Relaxed point defects in Cu2ZnGeTe2S2 (C2)

Each is one defect in a periodic cell, named by the atoms that it adds and removes. Nearby atoms may have rearranged, and its site needn't be the most stable one. Unless it was free, the lattice is the bulk crystal's, which may come from another functional.

P in place of one S atom (Cu12Ge6PS11Te12Zn6, charge +1), relaxed in r2SCAN:
48
Lattice="3.8003 -8.4731 5.0933 3.8003 8.4731 5.0933 -4.9546 0 10.1433" pbc="T T T"
S 0.605 -1.394 1.962
Cu 1.471 2.876 3.529
Cu 1.418 -2.804 3.565
Te -0.464 1.45 4.475
Zn 3.775 -5.447 5.098
Zn 3.812 0.167 5.137
Zn 3.809 5.843 5.11
Te 1.807 -1.443 5.711
Te 1.8 4.213 5.729
Cu -0.071 0.027 6.618
P 4.463 -4.312 6.996
S -1.831 -1.377 6.963
S 4.447 1.43 7.029
Ge 2.617 -3.049 7.61
Ge 2.575 2.63 7.644
Ge 2.55 8.312 7.638
S 0.687 -4.212 8.226
S 0.702 1.439 8.251
Cu -1.041 -2.776 8.574
Cu 5.209 -0.034 8.618
Cu -1.075 2.836 8.635
Te -2.96 1.362 9.549
Te 3.304 -1.464 9.567
Te 3.347 4.177 9.602
Zn 1.323 -5.393 10.156
Zn 1.317 0.163 10.15
Zn 1.341 5.825 10.162
Te -0.699 -1.441 10.786
Te 5.577 1.356 10.764
Te -0.652 4.182 10.781
Cu 3.696 -2.796 11.744
Cu -2.598 0.016 11.722
Cu 3.692 2.788 11.762
S 1.935 -4.217 12.117
S 1.932 1.38 12.115
Ge 0.069 -3.019 12.722
Ge 0.091 2.627 12.726
Ge 0.111 8.299 12.698
S -1.794 -4.228 13.303
S -1.761 1.391 13.348
S 4.492 -1.392 13.366
Cu 2.719 0.007 13.749
Te 0.86 4.227 14.627
Te 0.853 -1.5 14.724
Te 3.14 1.393 15.864
Cu 1.234 2.849 16.766
Cu 1.225 -2.899 16.909
S 2.053 -1.392 18.407

P in place of one S atom (Cu24Ge12PS23Te24Zn12, charge -1), relaxed in r2SCAN:
96
Lattice="1.323 8.4731 10.165 -1.323 8.4731 -10.165 -12.5552 5.6487 -0.0433" pbc="T T T"
Te -3.323 9.839 -9.575
Te -9.609 12.666 -9.584
Cu -11.499 14.137 -8.652
Cu -5.196 11.306 -8.611
S -6.963 9.885 -8.27
S -13.254 12.71 -8.287
Ge -8.833 11.094 -7.652
Ge -2.563 8.288 -7.633
S -10.69 15.518 -7.024
Cu -6.169 8.486 -6.651
Cu -12.461 11.301 -6.675
Te -1.799 9.815 -5.668
Te -8.058 12.654 -5.716
Zn -3.801 5.806 -5.092
Zn -10.078 8.633 -5.102
Zn -3.796 11.482 -5.126
Zn -10.07 14.275 -5.11
Te -5.796 9.845 -4.487
Te -12.084 12.658 -4.511
Te -5.816 15.492 -4.49
Te -12.101 18.282 -4.526
Cu -1.408 14.134 -3.556
Cu -7.692 16.971 -3.558
Cu -1.421 8.458 -3.511
Cu -7.692 11.302 -3.549
S -3.178 7.036 -3.16
S -9.45 9.883 -3.186
S -3.164 12.708 -3.182
S -9.447 15.55 -3.201
Ge -5.033 8.267 -2.556
Ge -11.323 11.093 -2.573
Ge -5.028 13.919 -2.567
Ge -11.315 16.76 -2.568
S -0.624 4.227 -1.944
S -6.902 7.062 -1.934
S -0.616 9.883 -1.916
S -6.892 12.711 -1.941
Cu -8.671 8.468 -1.568
Cu -2.378 11.297 -1.569
Cu -8.641 14.137 -1.597
Cu -2.358 5.655 -1.534
Te -10.53 12.683 -0.668
Te -4.254 4.191 -0.613
Te -10.568 7.012 -0.649
Te -4.261 9.836 -0.623
Te -4.255 15.488 -0.634
Te -10.544 18.316 -0.625
Zn -6.27 5.806 -0.019
Zn -0.016 8.612 0.009
Zn -12.531 8.734 0.024
Zn -6.269 11.449 -0.021
Zn -6.268 17.103 -0.021
Zn -12.554 19.941 -0.048
Te -1.999 7.002 0.636
Te -8.291 9.855 0.571
Te -2.008 12.661 0.592
Te -8.281 15.486 0.581
Cu -3.887 8.469 1.538
Cu -10.202 11.344 1.512
Cu -3.888 14.138 1.535
Cu -10.17 16.949 1.528
S -5.651 7.06 1.897
P -11.811 9.858 1.901
S -5.645 12.719 1.897
S -11.925 15.525 1.881
Ge -1.133 5.373 2.515
Ge -7.523 8.274 2.502
Ge -1.237 11.091 2.527
Ge -7.511 13.931 2.527
S -3.107 9.893 3.147
S -9.373 12.72 3.116
S -9.376 18.358 3.139
S -3.095 4.262 3.152
S -3.096 15.534 3.154
Cu -4.86 5.661 3.509
Cu -11.154 8.439 3.479
Cu -4.865 11.305 3.508
Cu -11.151 14.106 3.498
Te -6.753 9.841 4.438
Te -0.5 7.02 4.464
Te -0.469 12.658 4.462
Te -6.732 15.5 4.458
Zn -8.783 11.45 5.035
Zn -2.47 8.631 5.063
Te -10.751 15.484 5.643
Te -4.486 12.659 5.676
Cu -0.097 11.292 6.615
Cu -6.372 14.128 6.615
S -1.856 9.885 6.992
S -8.123 12.692 6.951
Ge -3.71 11.105 7.616
Ge -9.976 13.918 7.576
S 0.711 7.058 8.234
S -5.575 9.891 8.231
Cu -1.044 8.48 8.599
Cu -7.341 11.302 8.584

P in place of one S atom (Cu24Ge12PS23Te24Zn12, atomic moments summing to 0.8 μB), relaxed in r2SCAN:
96
Lattice="1.323 8.4731 10.165 -1.323 8.4731 -10.165 -12.5552 5.6487 -0.0433" pbc="T T T"
Te -3.353 9.828 -9.588
Te -9.611 12.666 -9.588
Cu -11.495 14.135 -8.656
Cu -5.208 11.313 -8.621
S -6.971 9.891 -8.271
S -13.246 12.708 -8.289
Ge -2.556 8.28 -7.654
Ge -8.84 11.097 -7.653
Cu -6.179 8.485 -6.656
Cu -12.464 11.3 -6.672
Te -1.777 9.867 -5.719
Te -8.063 12.654 -5.715
Zn -3.801 5.809 -5.1
Zn -10.086 8.629 -5.107
Zn -3.813 11.489 -5.118
Zn -10.066 14.273 -5.11
Te -5.802 9.846 -4.495
Te -12.084 12.662 -4.508
Te -5.819 15.486 -4.487
Te -12.088 18.301 -4.493
Cu -1.416 8.493 -3.54
Cu -7.698 11.297 -3.549
Cu -1.424 14.137 -3.545
Cu -7.71 16.942 -3.54
S -3.171 7.07 -3.185
S -9.455 9.883 -3.187
S -3.174 12.707 -3.179
S -9.459 15.514 -3.173
Ge -5.04 8.28 -2.556
Ge -11.331 11.081 -2.57
Ge -5.041 13.92 -2.561
Ge -11.312 16.752 -2.553
S -0.643 4.229 -1.953
S -6.901 7.066 -1.939
S -0.615 9.881 -1.909
S -6.903 12.704 -1.936
Cu -2.375 5.67 -1.562
Cu -8.676 8.463 -1.576
Cu -2.379 11.3 -1.568
Cu -8.677 14.104 -1.555
Te -10.575 7.012 -0.653
Te -4.259 4.196 -0.626
Te -4.256 9.835 -0.621
Te -10.561 12.627 -0.603
Te -4.265 15.486 -0.632
Te -10.536 18.313 -0.623
Zn -0.018 3.038 0.023
Zn -6.277 5.81 -0.021
Zn -0.028 8.615 0.023
Zn -6.258 11.455 -0.021
Zn -0.002 14.286 -0.005
Zn -6.272 17.109 -0.025
Te -2.014 7.001 0.625
Te -8.263 9.839 0.572
Te -2.011 12.664 0.595
Te -8.286 15.49 0.589
Cu -3.889 8.474 1.539
Cu -3.887 14.144 1.539
Cu -10.176 16.951 1.533
Cu -10.184 11.258 1.584
S -5.648 7.06 1.9
P -11.88 9.841 1.864
S -5.638 12.713 1.9
S -11.928 15.525 1.881
Ge -1.183 5.4 2.529
Ge -7.498 8.278 2.51
Ge -1.238 11.094 2.529
Ge -7.495 13.932 2.522
S -9.351 7.051 3.129
S -3.105 9.892 3.148
S -9.361 12.724 3.132
S -9.378 18.361 3.14
S -3.11 4.259 3.151
S -3.092 15.55 3.154
Cu -4.867 5.66 3.513
Cu -11.099 8.498 3.473
Cu -4.862 11.303 3.514
Cu -11.151 14.106 3.497
Te -0.497 7.019 4.47
Te -6.743 9.832 4.458
Te -0.474 12.661 4.463
Te -6.735 15.499 4.457
Zn -8.759 11.453 5.049
Zn -2.482 8.632 5.065
Te -10.76 15.479 5.642
Te -4.484 12.667 5.673
Cu -0.104 11.289 6.606
Cu -6.37 14.131 6.614
S -1.861 9.883 6.986
S -8.12 12.699 6.959
Ge -3.714 11.103 7.606
Ge -9.982 13.916 7.576
S 0.707 7.059 8.239
S -5.577 9.89 8.224
Cu -1.058 8.47 8.585
Cu -7.34 11.3 8.583

P in place of one Cu atom (Cu11Ge6PS12Te12Zn6, charge +2), loosely relaxed in r2SCAN:
48
Lattice="3.8003 -8.4731 5.0933 3.8003 8.4731 5.0933 -4.9546 0 10.1433" pbc="T T T"
Cu 1.438 -2.788 3.511
Cu 1.526 2.833 3.46
Te -0.394 1.35 4.366
Zn 3.808 -5.491 5.179
Te 1.81 -1.399 5.643
Te 1.685 4.112 5.676
Cu -0.093 0.061 6.578
S 4.243 6.724 6.834
S 4.441 -4.195 7.026
S -1.82 -1.372 6.978
S 4.425 1.419 7.031
Ge 2.564 -2.982 7.591
Ge 2.574 2.629 7.618
Ge 2.466 8.245 7.603
S 0.698 1.429 8.226
S 0.71 -4.174 8.266
Cu -1.041 -2.754 8.593
Cu -0.993 2.911 8.642
Cu 5.142 0.009 8.67
Te 3.237 -1.46 9.604
Te -2.905 1.283 9.644
Te 3.352 4.198 9.555
Zn 1.36 -5.503 10.122
Zn 1.362 0.325 10.168
Zn 1.351 5.843 10.155
Te -0.728 -1.422 10.806
Te 5.597 1.375 10.779
Te -0.638 4.257 10.79
Cu 3.623 -2.881 11.726
Cu 3.772 2.909 11.738
P -2.853 -0.321 11.885
S 1.861 -4.28 12.114
S 2.044 1.456 12.097
Ge 0.258 2.732 12.696
Ge 0.083 8.224 12.706
Ge 0.044 -3.05 12.804
S 4.462 -1.462 13.311
S -1.55 1.569 13.321
S -1.779 -4.29 13.363
Cu 2.78 0.022 13.72
Te 0.875 -1.433 14.633
Te 0.935 4.22 14.671
Zn -1.277 5.558 14.939
Zn -1.105 0.231 15.218
Te 3.153 1.366 15.898
Cu 1.224 -2.789 16.776
Cu 1.24 2.803 16.819
S 1.964 -1.384 18.393
